Relaxed crystal structures

TlTmS2 (R-3m), relaxed in r2SCAN+rVV10:
{"group": "R-3m", "cell": {"a": 3.925, "c": 22.396}, "sites": [["Tl", "3a", 0, 0, 0], ["Tm", "3b", 0, 0, 0.5], ["S", "6c", 0, 0, 0.2323]]}

TlEr3Te2 (Immm), relaxed in r2SCAN+rVV10:
{"group": "Immm", "cell": {"a": 4.212, "b": 6.084, "c": 13.192}, "sites": [["Tl", "2a", 0, 0, 0], ["Er", "2d", 0.5, 0, 0.5], ["Er", "4j", 0.5, 0, 0.1599], ["Te", "4i", 0, 0, 0.3298]]}

TlEr3Te2 (C2/m), relaxed in r2SCAN+rVV10:
{"group": "C2/m", "cell": {"a": 7.455, "b": 12.918, "c": 7.499, "beta": 109.3}, "sites": [["Tl", "4g", 0, 0.1682, 0], ["Te", "2b", 0, 0.5, 0], ["Te", "2c", 0, 0, 0.5], ["Te", "4h", 0, 0.6614, 0.5], ["Er", "4i", 0.2333, 0, 0.2332], ["Er", "8j", 0.2511, 0.3284, 0.2374]]}

Tl3HoSe3 (P21/m), relaxed in r2SCAN+rVV10:
{"group": "P2_1/m", "cell": {"a": 8.778, "b": 4.147, "c": 11.991, "beta": 96.66}, "sites": [["Tl", "2e", 0.1028, 0.25, 0.3485], ["Tl", "2e", 0.1752, 0.25, 0.8553], ["Tl", "2e", 0.6705, 0.25, 0.8857], ["Ho", "2e", 0.61, 0.25, 0.3834], ["Se", "2e", 0.1677, 0.25, 0.6022], ["Se", "2e", 0.5785, 0.25, 0.1466], ["Se", "2e", 0.6141, 0.25, 0.6205]]}

TlHoSe2 (R-3m), relaxed in r2SCAN+rVV10:
{"group": "R-3m", "cell": {"a": 4.108, "c": 23.094}, "sites": [["Tl", "3a", 0, 0, 0], ["Ho", "3b", 0, 0, 0.5], ["Se", "6c", 0, 0, 0.2349]]}

Sm2TlTe (Cmcm), relaxed in r2SCAN+rVV10:
{"group": "Cmcm", "cell": {"a": 4.526, "b": 24.062, "c": 4.379}, "sites": [["Sm", "4c", 0, 0.0635, 0.25], ["Sm", "4c", 0, 0.3224, 0.25], ["Tl", "4c", 0, 0.4545, 0.25], ["Te", "4c", 0, 0.1917, 0.25]]}

Sm2TlTe (R-3m), relaxed in r2SCAN+rVV10:
{"group": "R-3m", "cell": {"a": 4.256, "c": 23.47}, "sites": [["Tl", "3a", 0, 0, 0], ["Te", "3b", 0, 0, 0.5], ["Sm", "6c", 0, 0, 0.2496]]}

Tl3NdS3 (P21/m), relaxed in r2SCAN+rVV10:
{"group": "P2_1/m", "cell": {"a": 8.624, "b": 4.135, "c": 11.853, "beta": 97.84}, "sites": [["Tl", "2e", 0.1032, 0.25, 0.353], ["Tl", "2e", 0.1838, 0.25, 0.854], ["Tl", "2e", 0.6656, 0.25, 0.8854], ["Nd", "2e", 0.6116, 0.25, 0.3823], ["S", "2e", 0.1639, 0.25, 0.6033], ["S", "2e", 0.5765, 0.25, 0.1436], ["S", "2e", 0.6165, 0.25, 0.6223]]}
